Relaxed structures from a DFT study of an adlayer of Cp on Mo/N-terminated β-Mo2N(001)

They can include metastable forms and reference structures, such as a clean host or a free molecule. Learned potentials proposed many of the starting structures, and made any amorphous part.

A slab (C30H30Mo108N54), relaxed in rev-vdW-DF2 with the first 108 atoms held:
222
Lattice="12.7318 0 0 0 12.7318 0 0 0 27.5" pbc="T T F"
Mo 2.132 0 6
Mo 6.376 0 6
Mo 10.62 0 6
Mo 2.132 4.244 6
Mo 6.376 4.244 6
Mo 10.62 4.244 6
Mo 2.132 8.488 6
Mo 6.376 8.488 6
Mo 10.62 8.488 6
N 0.01 0 6.094
N 4.254 0 6.094
N 8.498 0 6.094
N 0.01 4.244 6.094
N 4.254 4.244 6.094
N 8.498 4.244 6.094
N 0.01 8.488 6.094
N 4.254 8.488 6.094
N 8.498 8.488 6.094
Mo 0.01 2.122 6.189
Mo 4.254 2.122 6.189
Mo 8.498 2.122 6.189
Mo 0.01 6.366 6.189
Mo 4.254 6.366 6.189
Mo 8.498 6.366 6.189
Mo 0.01 10.61 6.189
Mo 4.254 10.61 6.189
Mo 8.498 10.61 6.189
Mo 2.132 2.122 7.997
Mo 6.376 2.122 7.997
Mo 10.62 2.122 7.997
Mo 2.132 6.366 7.997
Mo 6.376 6.366 7.997
Mo 10.62 6.366 7.997
Mo 2.132 10.61 7.997
Mo 6.376 10.61 7.997
Mo 10.62 10.61 7.997
N 2.132 0 8.091
N 6.376 0 8.091
N 10.62 0 8.091
N 2.132 4.244 8.091
N 6.376 4.244 8.091
N 10.62 4.244 8.091
N 2.132 8.488 8.091
N 6.376 8.488 8.091
N 10.62 8.488 8.091
Mo 0.01 0 8.185
Mo 4.254 0 8.185
Mo 8.498 0 8.185
Mo 0.01 4.244 8.185
Mo 4.254 4.244 8.185
Mo 8.498 4.244 8.185
Mo 0.01 8.488 8.185
Mo 4.254 8.488 8.185
Mo 8.498 8.488 8.185
Mo 0.01 2.122 9.993
Mo 4.254 2.122 9.993
Mo 8.498 2.122 9.993
Mo 0.01 6.366 9.993
Mo 4.254 6.366 9.993
Mo 8.498 6.366 9.993
Mo 0.01 10.61 9.993
Mo 4.254 10.61 9.993
Mo 8.498 10.61 9.993
N 2.132 2.122 10.088
N 6.376 2.122 10.088
N 10.62 2.122 10.088
N 2.132 6.366 10.088
N 6.376 6.366 10.088
N 10.62 6.366 10.088
N 2.132 10.61 10.088
N 6.376 10.61 10.088
N 10.62 10.61 10.088
Mo 2.132 0 10.182
Mo 6.376 0 10.182
Mo 10.62 0 10.182
Mo 2.132 4.244 10.182
Mo 6.376 4.244 10.182
Mo 10.62 4.244 10.182
Mo 2.132 8.488 10.182
Mo 6.376 8.488 10.182
Mo 10.62 8.488 10.182
Mo 0.01 0 11.99
Mo 4.254 0 11.99
Mo 8.498 0 11.99
Mo 0.01 4.244 11.99
Mo 4.254 4.244 11.99
Mo 8.498 4.244 11.99
Mo 0.01 8.488 11.99
Mo 4.254 8.488 11.99
Mo 8.498 8.488 11.99
N 0.01 2.122 12.084
N 4.254 2.122 12.084
N 8.498 2.122 12.084
N 0.01 6.366 12.084
N 4.254 6.366 12.084
N 8.498 6.366 12.084
N 0.01 10.61 12.084
N 4.254 10.61 12.084
N 8.498 10.61 12.084
Mo 2.132 2.122 12.178
Mo 6.376 2.122 12.178
Mo 10.62 2.122 12.178
Mo 2.132 6.366 12.178
Mo 6.376 6.366 12.178
Mo 10.62 6.366 12.178
Mo 2.132 10.61 12.178
Mo 6.376 10.61 12.178
Mo 10.62 10.61 12.178
N 4.255 0.019 14.042
N 4.237 4.233 14.041
N 8.503 4.229 14.007
N 0.011 4.263 14.042
N 4.259 8.473 14.007
N 8.499 8.506 14.043
N 12.724 8.477 14.042
N 0.015 12.716 14.007
N 8.481 12.721 14.041
Mo 2.14 0.014 14.076
Mo 6.38 4.216 14.107
Mo 10.628 4.258 14.076
Mo 2.136 8.46 14.107
Mo 6.384 8.502 14.077
Mo 10.623 12.702 14.108
Mo 6.368 0.025 14.205
Mo 0.004 2.132 14.227
Mo 8.457 2.1 14.237
Mo 2.123 4.27 14.205
Mo 4.214 6.344 14.237
Mo 8.492 6.376 14.227
Mo 10.611 8.514 14.206
Mo 4.249 10.62 14.227
Mo 12.701 10.588 14.237
Mo 4.296 2.117 14.285
Mo 0.051 6.361 14.285
Mo 8.538 10.605 14.284
Mo 10.692 2.142 15.94
Mo 6.447 6.386 15.941
Mo 2.203 10.63 15.94
Mo 0.004 0.065 16.02
Mo 8.493 4.309 16.019
Mo 4.249 8.553 16.019
N 2.151 0.009 16.143
Mo 2.029 2.111 16.056
Mo 6.332 2.162 16.052
Mo 0.066 4.093 16.131
Mo 4.305 4.203 16.111
N 10.64 4.253 16.144
Mo 2.089 6.406 16.053
Mo 10.518 6.355 16.058
Mo 8.554 8.336 16.132
Mo 0.062 8.445 16.112
N 6.396 8.496 16.145
Mo 6.273 10.599 16.058
Mo 10.574 10.65 16.055
Mo 4.309 12.58 16.132
Mo 8.548 12.686 16.113
N 10.644 0.032 16.189
N 6.4 4.275 16.188
N 2.156 8.519 16.188
N 6.439 0.031 16.306
N 2.197 4.275 16.306
N 10.685 8.519 16.307
C 0.359 1.459 17.744
C 8.85 5.703 17.743
C 4.604 9.947 17.743
C 12.109 2.559 17.761
C 7.866 6.801 17.76
C 3.62 11.046 17.759
H 11.022 2.338 17.997
H 6.78 6.579 17.998
H 2.533 10.824 17.995
H 0.032 0.424 18.079
H 3.776 2.43 18.1
H 8.525 4.668 18.079
H 12.276 6.655 18.095
H 4.277 8.912 18.078
H 8.05 10.836 18.076
C 4.687 3.002 18.225
C 0.45 7.234 18.222
C 8.939 11.44 18.205
C 1.558 1.955 18.417
C 5.998 2.387 18.379
C 10.048 6.2 18.417
C 1.766 6.631 18.382
C 5.801 10.444 18.42
C 10.268 10.874 18.387
H 6.107 1.311 18.504
C 12.729 3.675 18.486
H 1.886 5.556 18.508
C 8.484 7.918 18.486
H 10.413 9.804 18.525
C 4.237 12.162 18.486
C 8.953 0.04 18.699
C 4.754 4.32 18.744
C 0.504 8.556 18.737
H 3.719 0.268 18.942
H 8.082 0.673 18.854
H 2.307 1.302 18.853
C 1.274 3.243 18.911
H 12.212 4.514 18.942
H 3.912 4.992 18.898
H 10.797 5.548 18.855
C 9.761 7.488 18.912
H 7.965 8.755 18.944
H 12.388 9.22 18.89
H 6.548 9.79 18.86
C 5.513 11.731 18.916
C 6.795 3.338 19.103
C 2.552 7.591 19.107
C 11.019 11.863 19.111
C 10.245 0.269 19.275
C 6.061 4.5 19.299
C 1.808 8.747 19.296
H 7.807 3.15 19.465
H 1.949 3.817 19.546
H 3.564 7.414 19.473
H 10.434 8.061 19.549
H 12.03 11.714 19.495
H 6.184 12.302 19.556
H 10.552 1.18 19.789
H 6.41 5.393 19.816
H 2.147 9.644 19.813

A slab (C30H30Mo108N54), relaxed in rev-vdW-DF2 with the first 108 atoms held:
222
Lattice="12.7318 0 0 0 12.7318 0 0 0 27.5" pbc="T T F"
Mo 2.132 0 6
Mo 6.376 0 6
Mo 10.62 0 6
Mo 2.132 4.244 6
Mo 6.376 4.244 6
Mo 10.62 4.244 6
Mo 2.132 8.488 6
Mo 6.376 8.488 6
Mo 10.62 8.488 6
N 0.01 0 6.094
N 4.254 0 6.094
N 8.498 0 6.094
N 0.01 4.244 6.094
N 4.254 4.244 6.094
N 8.498 4.244 6.094
N 0.01 8.488 6.094
N 4.254 8.488 6.094
N 8.498 8.488 6.094
Mo 0.01 2.122 6.189
Mo 4.254 2.122 6.189
Mo 8.498 2.122 6.189
Mo 0.01 6.366 6.189
Mo 4.254 6.366 6.189
Mo 8.498 6.366 6.189
Mo 0.01 10.61 6.189
Mo 4.254 10.61 6.189
Mo 8.498 10.61 6.189
Mo 2.132 2.122 7.997
Mo 6.376 2.122 7.997
Mo 10.62 2.122 7.997
Mo 2.132 6.366 7.997
Mo 6.376 6.366 7.997
Mo 10.62 6.366 7.997
Mo 2.132 10.61 7.997
Mo 6.376 10.61 7.997
Mo 10.62 10.61 7.997
N 2.132 0 8.091
N 6.376 0 8.091
N 10.62 0 8.091
N 2.132 4.244 8.091
N 6.376 4.244 8.091
N 10.62 4.244 8.091
N 2.132 8.488 8.091
N 6.376 8.488 8.091
N 10.62 8.488 8.091
Mo 0.01 0 8.185
Mo 4.254 0 8.185
Mo 8.498 0 8.185
Mo 0.01 4.244 8.185
Mo 4.254 4.244 8.185
Mo 8.498 4.244 8.185
Mo 0.01 8.488 8.185
Mo 4.254 8.488 8.185
Mo 8.498 8.488 8.185
Mo 0.01 2.122 9.993
Mo 4.254 2.122 9.993
Mo 8.498 2.122 9.993
Mo 0.01 6.366 9.993
Mo 4.254 6.366 9.993
Mo 8.498 6.366 9.993
Mo 0.01 10.61 9.993
Mo 4.254 10.61 9.993
Mo 8.498 10.61 9.993
N 2.132 2.122 10.088
N 6.376 2.122 10.088
N 10.62 2.122 10.088
N 2.132 6.366 10.088
N 6.376 6.366 10.088
N 10.62 6.366 10.088
N 2.132 10.61 10.088
N 6.376 10.61 10.088
N 10.62 10.61 10.088
Mo 2.132 0 10.182
Mo 6.376 0 10.182
Mo 10.62 0 10.182
Mo 2.132 4.244 10.182
Mo 6.376 4.244 10.182
Mo 10.62 4.244 10.182
Mo 2.132 8.488 10.182
Mo 6.376 8.488 10.182
Mo 10.62 8.488 10.182
Mo 0.01 0 11.99
Mo 4.254 0 11.99
Mo 8.498 0 11.99
Mo 0.01 4.244 11.99
Mo 4.254 4.244 11.99
Mo 8.498 4.244 11.99
Mo 0.01 8.488 11.99
Mo 4.254 8.488 11.99
Mo 8.498 8.488 11.99
N 0.01 2.122 12.084
N 4.254 2.122 12.084
N 8.498 2.122 12.084
N 0.01 6.366 12.084
N 4.254 6.366 12.084
N 8.498 6.366 12.084
N 0.01 10.61 12.084
N 4.254 10.61 12.084
N 8.498 10.61 12.084
Mo 2.132 2.122 12.178
Mo 6.376 2.122 12.178
Mo 10.62 2.122 12.178
Mo 2.132 6.366 12.178
Mo 6.376 6.366 12.178
Mo 10.62 6.366 12.178
Mo 2.132 10.61 12.178
Mo 6.376 10.61 12.178
Mo 10.62 10.61 12.178
N 4.255 0.019 14.043
N 4.237 4.233 14.041
N 8.503 4.229 14.007
N 0.011 4.263 14.042
N 4.259 8.473 14.007
N 8.498 8.506 14.043
N 12.724 8.476 14.042
N 0.015 12.716 14.007
N 8.481 12.721 14.041
Mo 2.14 0.014 14.076
Mo 6.379 4.215 14.107
Mo 10.628 4.259 14.076
Mo 2.136 8.46 14.107
Mo 6.384 8.502 14.076
Mo 10.623 12.702 14.107
Mo 6.368 0.026 14.206
Mo 0.004 2.132 14.227
Mo 8.457 2.1 14.237
Mo 2.124 4.27 14.204
Mo 4.213 6.344 14.237
Mo 8.492 6.376 14.227
Mo 10.611 8.514 14.206
Mo 4.248 10.62 14.227
Mo 12.701 10.588 14.237
Mo 4.295 2.117 14.285
Mo 0.052 6.361 14.285
Mo 8.538 10.604 14.284
Mo 10.691 2.142 15.939
Mo 6.448 6.386 15.94
Mo 2.203 10.63 15.94
Mo 0.005 0.065 16.02
Mo 8.493 4.309 16.02
Mo 4.249 8.553 16.019
N 2.151 0.009 16.144
Mo 2.029 2.111 16.056
Mo 6.331 2.162 16.053
Mo 0.064 4.092 16.131
Mo 4.305 4.202 16.111
N 10.64 4.253 16.144
Mo 2.089 6.405 16.051
Mo 10.518 6.355 16.057
Mo 8.555 8.336 16.132
Mo 0.062 8.446 16.111
N 6.396 8.496 16.144
Mo 6.273 10.599 16.058
Mo 10.575 10.65 16.056
Mo 4.309 12.58 16.132
Mo 8.548 12.686 16.114
N 10.644 0.032 16.188
N 6.4 4.275 16.188
N 2.156 8.519 16.188
N 6.44 0.031 16.307
N 2.196 4.275 16.305
N 10.686 8.519 16.307
C 0.359 1.459 17.744
C 8.85 5.703 17.744
C 4.605 9.947 17.743
C 12.108 2.559 17.76
C 7.866 6.801 17.76
C 3.621 11.046 17.759
H 11.021 2.337 17.996
H 6.78 6.579 17.998
H 2.534 10.823 17.996
H 0.031 0.424 18.078
H 3.783 2.407 18.093
H 8.523 4.668 18.079
H 12.266 6.683 18.105
H 4.279 8.912 18.078
H 8.055 10.831 18.075
C 4.688 2.988 18.218
C 0.447 7.251 18.229
C 8.942 11.437 18.204
C 1.557 1.955 18.418
C 6.004 2.386 18.381
C 10.048 6.2 18.417
C 1.757 6.631 18.379
C 5.802 10.444 18.42
C 10.272 10.875 18.388
H 6.122 1.312 18.511
C 12.727 3.674 18.486
H 1.864 5.554 18.5
C 8.485 7.918 18.486
H 10.421 9.805 18.527
C 4.238 12.162 18.486
C 8.951 0.038 18.697
C 4.739 4.31 18.73
C 0.521 8.567 18.753
H 3.719 0.267 18.944
H 8.079 0.668 18.852
H 2.305 1.301 18.855
C 1.272 3.242 18.913
H 12.211 4.514 18.941
H 3.888 4.971 18.884
H 10.797 5.547 18.854
C 9.762 7.488 18.911
H 7.966 8.755 18.945
H 12.415 9.245 18.907
H 6.549 9.79 18.859
C 5.514 11.73 18.916
C 6.787 3.348 19.106
C 2.559 7.577 19.103
C 11.02 11.866 19.113
C 10.243 0.271 19.275
C 6.042 4.504 19.292
C 1.83 8.741 19.304
H 7.799 3.172 19.474
H 1.946 3.816 19.548
H 3.572 7.386 19.461
H 10.435 8.062 19.547
H 12.03 11.721 19.498
H 6.184 12.302 19.557
H 10.547 1.182 19.788
H 6.379 5.402 19.808
H 2.183 9.632 19.822

A slab (C35H35Mo108N54), relaxed in rev-vdW-DF2 with the first 108 atoms held:
232
Lattice="12.7318 0 0 0 12.7318 0 0 0 27.5" pbc="T T F"
Mo 2.132 0 6
Mo 6.376 0 6
Mo 10.62 0 6
Mo 2.132 4.244 6
Mo 6.376 4.244 6
Mo 10.62 4.244 6
Mo 2.132 8.488 6
Mo 6.376 8.488 6
Mo 10.62 8.488 6
N 0.01 0 6.094
N 4.254 0 6.094
N 8.498 0 6.094
N 0.01 4.244 6.094
N 4.254 4.244 6.094
N 8.498 4.244 6.094
N 0.01 8.488 6.094
N 4.254 8.488 6.094
N 8.498 8.488 6.094
Mo 0.01 2.122 6.189
Mo 4.254 2.122 6.189
Mo 8.498 2.122 6.189
Mo 0.01 6.366 6.189
Mo 4.254 6.366 6.189
Mo 8.498 6.366 6.189
Mo 0.01 10.61 6.189
Mo 4.254 10.61 6.189
Mo 8.498 10.61 6.189
Mo 2.132 2.122 7.997
Mo 6.376 2.122 7.997
Mo 10.62 2.122 7.997
Mo 2.132 6.366 7.997
Mo 6.376 6.366 7.997
Mo 10.62 6.366 7.997
Mo 2.132 10.61 7.997
Mo 6.376 10.61 7.997
Mo 10.62 10.61 7.997
N 2.132 0 8.091
N 6.376 0 8.091
N 10.62 0 8.091
N 2.132 4.244 8.091
N 6.376 4.244 8.091
N 10.62 4.244 8.091
N 2.132 8.488 8.091
N 6.376 8.488 8.091
N 10.62 8.488 8.091
Mo 0.01 0 8.185
Mo 4.254 0 8.185
Mo 8.498 0 8.185
Mo 0.01 4.244 8.185
Mo 4.254 4.244 8.185
Mo 8.498 4.244 8.185
Mo 0.01 8.488 8.185
Mo 4.254 8.488 8.185
Mo 8.498 8.488 8.185
Mo 0.01 2.122 9.993
Mo 4.254 2.122 9.993
Mo 8.498 2.122 9.993
Mo 0.01 6.366 9.993
Mo 4.254 6.366 9.993
Mo 8.498 6.366 9.993
Mo 0.01 10.61 9.993
Mo 4.254 10.61 9.993
Mo 8.498 10.61 9.993
N 2.132 2.122 10.088
N 6.376 2.122 10.088
N 10.62 2.122 10.088
N 2.132 6.366 10.088
N 6.376 6.366 10.088
N 10.62 6.366 10.088
N 2.132 10.61 10.088
N 6.376 10.61 10.088
N 10.62 10.61 10.088
Mo 2.132 0 10.182
Mo 6.376 0 10.182
Mo 10.62 0 10.182
Mo 2.132 4.244 10.182
Mo 6.376 4.244 10.182
Mo 10.62 4.244 10.182
Mo 2.132 8.488 10.182
Mo 6.376 8.488 10.182
Mo 10.62 8.488 10.182
Mo 0.01 0 11.99
Mo 4.254 0 11.99
Mo 8.498 0 11.99
Mo 0.01 4.244 11.99
Mo 4.254 4.244 11.99
Mo 8.498 4.244 11.99
Mo 0.01 8.488 11.99
Mo 4.254 8.488 11.99
Mo 8.498 8.488 11.99
N 0.01 2.122 12.084
N 4.254 2.122 12.084
N 8.498 2.122 12.084
N 0.01 6.366 12.084
N 4.254 6.366 12.084
N 8.498 6.366 12.084
N 0.01 10.61 12.084
N 4.254 10.61 12.084
N 8.498 10.61 12.084
Mo 2.132 2.122 12.178
Mo 6.376 2.122 12.178
Mo 10.62 2.122 12.178
Mo 2.132 6.366 12.178
Mo 6.376 6.366 12.178
Mo 10.62 6.366 12.178
Mo 2.132 10.61 12.178
Mo 6.376 10.61 12.178
Mo 10.62 10.61 12.178
N 8.505 0.018 14.023
N 4.274 4.231 14.026
N 8.503 4.241 14.039
N 0.011 4.261 14.01
N 4.236 8.483 14.024
N 8.492 8.527 14.021
N 12.729 8.495 14.045
N 0.024 12.722 14.041
N 4.256 12.723 14.04
Mo 10.641 0.002 14.085
Mo 6.383 4.203 14.145
Mo 2.136 4.264 14.087
Mo 10.606 4.272 14.094
Mo 6.366 8.497 14.058
Mo 6.385 0.002 14.153
Mo 0.017 2.119 14.22
Mo 0.013 6.397 14.232
Mo 8.505 6.371 14.225
Mo 2.144 8.475 14.168
Mo 10.625 8.491 14.169
Mo 2.137 12.688 14.154
Mo 4.315 2.122 14.267
Mo 8.461 2.126 14.264
Mo 4.202 6.359 14.261
Mo 0.041 10.62 14.267
Mo 4.272 10.614 14.261
Mo 8.567 10.632 14.274
Mo 2.041 2.127 15.914
Mo 6.45 6.347 15.932
Mo 6.328 2.094 16.024
Mo 10.702 2.134 16.032
Mo 12.689 4.205 16.013
Mo 2.107 6.335 15.987
Mo 8.598 8.37 16.043
Mo 2.062 10.571 16.048
Mo 6.346 10.55 16.015
Mo 10.539 10.675 16.029
Mo 8.524 0.033 16.057
Mo 4.32 0.082 16.101
Mo 0.084 0.189 16.128
Mo 4.152 4.34 16.088
Mo 8.413 4.369 16.124
Mo 10.529 6.366 16.067
N 6.466 8.437 16.12
Mo 0.105 8.585 16.13
Mo 4.344 8.551 16.104
N 10.655 0.03 16.162
N 2.065 4.211 16.169
N 6.267 4.201 16.236
N 10.543 4.282 16.165
N 2.235 8.443 16.271
N 10.729 8.548 16.269
N 2.22 12.694 16.255
N 6.432 12.686 16.261
C 12.241 2.796 17.733
H 9.063 10.038 17.702
C 0.65 1.856 17.756
C 7.892 5.889 17.765
C 8.954 6.919 17.766
H 12.343 10.846 17.847
H 3.465 1.628 18.049
H 1.658 2.268 18.035
H 6.835 6.212 18.001
C 0.418 10.125 18.003
H 4.04 10.54 18.031
H 5.615 3.09 18.126
H 12.395 3.854 18.093
H 8.675 7.954 18.131
C 4.883 9.858 18.054
H 7.966 12.413 18.088
H 2.508 7.117 18.213
C 4.432 1.193 18.3
C 5.647 2.011 18.305
C 11.09 2.079 18.309
C 2.517 6.028 18.275
C 6.235 10.316 18.319
C 9.624 10.811 18.271
C 3.729 5.228 18.437
H 4.731 5.662 18.409
C 10.114 6.314 18.438
C 0.196 0.658 18.454
C 8.411 4.723 18.488
C 4.785 8.494 18.495
C 0.153 8.816 18.549
C 1.72 10.529 18.5
H 2.098 11.548 18.509
H 11.891 8.385 18.595
H 6.42 11.357 18.561
C 8.832 11.982 18.622
H 10.183 2.537 18.698
C 11.582 0.831 18.776
H 3.854 8.017 18.775
H 7.801 3.925 18.911
C 9.719 5.05 18.917
H 10.955 6.864 18.856
H 0.826 12.642 18.919
C 1.478 5.347 18.964
H 0.457 5.717 19.057
C 6.88 9.258 19.064
C 3.372 4.115 19.239
C 6.026 8.179 19.154
H 11.006 0.107 19.337
C 4.585 0.22 19.316
C 6.485 1.476 19.317
C 1.995 4.178 19.536
H 10.345 4.417 19.544
C 1.19 8.53 19.488
H 7.852 9.352 19.549
C 2.121 9.556 19.462
C 10.242 10.394 19.515
H 7.469 1.863 19.576
H 4.055 3.362 19.62
H 3.848 12.203 19.603
H 6.218 7.26 19.71
H 10.871 9.524 19.658
C 5.846 0.383 19.919
C 9.017 12.266 19.968
H 1.442 3.449 20.127
H 1.228 7.663 20.142
H 3.006 9.622 20.089
H 8.58 0.355 20.53
C 9.891 11.278 20.517
H 6.257 12.479 20.701
H 10.222 11.235 21.554

A slab (C35H35Mo108N54), relaxed in rev-vdW-DF2 with the first 108 atoms held:
232
Lattice="12.7318 0 0 0 12.7318 0 0 0 27.5" pbc="T T F"
Mo 2.132 0 6
Mo 6.376 0 6
Mo 10.62 0 6
Mo 2.132 4.244 6
Mo 6.376 4.244 6
Mo 10.62 4.244 6
Mo 2.132 8.488 6
Mo 6.376 8.488 6
Mo 10.62 8.488 6
N 0.01 0 6.094
N 4.254 0 6.094
N 8.498 0 6.094
N 0.01 4.244 6.094
N 4.254 4.244 6.094
N 8.498 4.244 6.094
N 0.01 8.488 6.094
N 4.254 8.488 6.094
N 8.498 8.488 6.094
Mo 0.01 2.122 6.189
Mo 4.254 2.122 6.189
Mo 8.498 2.122 6.189
Mo 0.01 6.366 6.189
Mo 4.254 6.366 6.189
Mo 8.498 6.366 6.189
Mo 0.01 10.61 6.189
Mo 4.254 10.61 6.189
Mo 8.498 10.61 6.189
Mo 2.132 2.122 7.997
Mo 6.376 2.122 7.997
Mo 10.62 2.122 7.997
Mo 2.132 6.366 7.997
Mo 6.376 6.366 7.997
Mo 10.62 6.366 7.997
Mo 2.132 10.61 7.997
Mo 6.376 10.61 7.997
Mo 10.62 10.61 7.997
N 2.132 0 8.091
N 6.376 0 8.091
N 10.62 0 8.091
N 2.132 4.244 8.091
N 6.376 4.244 8.091
N 10.62 4.244 8.091
N 2.132 8.488 8.091
N 6.376 8.488 8.091
N 10.62 8.488 8.091
Mo 0.01 0 8.185
Mo 4.254 0 8.185
Mo 8.498 0 8.185
Mo 0.01 4.244 8.185
Mo 4.254 4.244 8.185
Mo 8.498 4.244 8.185
Mo 0.01 8.488 8.185
Mo 4.254 8.488 8.185
Mo 8.498 8.488 8.185
Mo 0.01 2.122 9.993
Mo 4.254 2.122 9.993
Mo 8.498 2.122 9.993
Mo 0.01 6.366 9.993
Mo 4.254 6.366 9.993
Mo 8.498 6.366 9.993
Mo 0.01 10.61 9.993
Mo 4.254 10.61 9.993
Mo 8.498 10.61 9.993
N 2.132 2.122 10.088
N 6.376 2.122 10.088
N 10.62 2.122 10.088
N 2.132 6.366 10.088
N 6.376 6.366 10.088
N 10.62 6.366 10.088
N 2.132 10.61 10.088
N 6.376 10.61 10.088
N 10.62 10.61 10.088
Mo 2.132 0 10.182
Mo 6.376 0 10.182
Mo 10.62 0 10.182
Mo 2.132 4.244 10.182
Mo 6.376 4.244 10.182
Mo 10.62 4.244 10.182
Mo 2.132 8.488 10.182
Mo 6.376 8.488 10.182
Mo 10.62 8.488 10.182
Mo 0.01 0 11.99
Mo 4.254 0 11.99
Mo 8.498 0 11.99
Mo 0.01 4.244 11.99
Mo 4.254 4.244 11.99
Mo 8.498 4.244 11.99
Mo 0.01 8.488 11.99
Mo 4.254 8.488 11.99
Mo 8.498 8.488 11.99
N 0.01 2.122 12.084
N 4.254 2.122 12.084
N 8.498 2.122 12.084
N 0.01 6.366 12.084
N 4.254 6.366 12.084
N 8.498 6.366 12.084
N 0.01 10.61 12.084
N 4.254 10.61 12.084
N 8.498 10.61 12.084
Mo 2.132 2.122 12.178
Mo 6.376 2.122 12.178
Mo 10.62 2.122 12.178
Mo 2.132 6.366 12.178
Mo 6.376 6.366 12.178
Mo 10.62 6.366 12.178
Mo 2.132 10.61 12.178
Mo 6.376 10.61 12.178
Mo 10.62 10.61 12.178
N 0.028 0 14.015
N 8.494 0.022 14.023
N 4.276 4.235 14.028
N 8.501 4.245 14.036
N 0.01 4.264 14.013
N 0.003 8.509 14.042
N 4.236 8.478 14.024
N 8.494 8.53 14.023
N 4.264 12.719 14.041
Mo 2.138 4.256 14.09
Mo 10.605 4.275 14.075
Mo 6.365 8.496 14.075
Mo 2.153 12.697 14.143
Mo 10.629 12.73 14.06
Mo 6.374 0.006 14.188
Mo 0.043 2.111 14.245
Mo 4.278 2.133 14.25
Mo 6.39 4.203 14.154
Mo 0.02 6.414 14.234
Mo 8.49 6.368 14.225
Mo 2.142 8.479 14.174
Mo 10.629 8.501 14.163
Mo 8.489 2.127 14.262
Mo 4.209 6.363 14.269
Mo 0.02 10.632 14.271
Mo 4.284 10.607 14.26
Mo 8.546 10.64 14.28
Mo 2.02 2.117 15.95
Mo 10.717 2.143 15.972
Mo 0.001 4.249 16.025
Mo 2.099 6.341 15.998
Mo 6.473 6.34 15.952
Mo 10.547 6.36 16.049
Mo 8.588 8.362 16.045
Mo 6.34 10.556 16.033
Mo 10.511 10.662 16.011
Mo 0.031 0.047 16.073
N 10.631 0.023 16.121
Mo 4.293 0.143 16.14
Mo 8.523 0.064 16.077
Mo 6.293 2.099 16.077
Mo 4.174 4.381 16.087
Mo 8.454 4.358 16.123
N 6.461 8.432 16.138
Mo 0.085 8.592 16.139
Mo 4.349 8.576 16.113
Mo 2.057 10.567 16.061
N 2.096 4.216 16.174
N 6.295 4.201 16.244
N 10.585 4.266 16.151
N 2.181 12.69 16.226
N 2.224 8.443 16.275
N 10.714 8.55 16.257
N 6.42 12.679 16.297
H 3.795 2.575 17.748
C 7.948 5.857 17.786
C 8.991 6.906 17.766
H 12.415 10.992 17.849
C 4.559 1.81 17.903
C 12.452 2.966 17.854
H 8.988 10.08 17.851
C 0.977 2.201 18.002
H 6.894 6.16 18.043
C 0.442 10.22 17.999
C 11.312 2.087 18.146
H 2.467 7.093 18.126
H 8.701 7.937 18.13
C 4.921 9.91 18.076
H 4.122 10.644 18.065
H 7.905 12.482 18.103
H 12.416 4.037 18.187
H 4.797 5.831 18.247
C 2.567 6.017 18.314
C 9.543 10.894 18.34
C 11.904 0.792 18.435
C 0.552 0.867 18.387
C 5.884 2.178 18.382
C 3.848 5.325 18.437
C 10.181 6.323 18.408
C 6.295 10.274 18.364
C 4.206 0.545 18.507
H 1.814 2.692 18.518
H 6.173 3.224 18.48
C 8.514 4.695 18.485
C 4.74 8.536 18.47
C 0.051 8.911 18.489
C 1.745 10.501 18.55
C 8.886 12.181 18.516
H 11.74 8.616 18.556
H 6.57 11.296 18.603
H 2.218 11.474 18.592
H 3.167 0.285 18.688
H 10.403 2.412 18.656
H 3.777 8.117 18.737
H 1.199 0.087 18.766
H 11.028 6.886 18.796
H 11.355 12.655 18.77
H 7.953 3.867 18.914
C 9.824 5.045 18.88
C 5.952 8.132 19.137
C 6.869 9.16 19.084
C 1.668 5.382 19.202
H 0.628 5.669 19.349
C 5.251 0.233 19.447
C 6.237 1.195 19.37
C 3.678 4.341 19.448
H 10.478 4.407 19.476
C 1.034 8.524 19.455
C 2.044 9.469 19.487
H 7.836 9.187 19.584
C 10.275 10.659 19.554
H 6.079 7.191 19.673
H 4.452 3.682 19.836
H 10.85 9.772 19.799
C 9.281 12.7 19.755
C 2.345 4.363 19.892
H 7.127 1.225 19.988
H 0.983 7.644 20.09
H 2.909 9.455 20.145
H 5.245 12.115 20.128
H 9.006 0.934 20.173
C 10.125 11.757 20.395
H 1.918 3.711 20.652
H 10.592 11.884 21.37
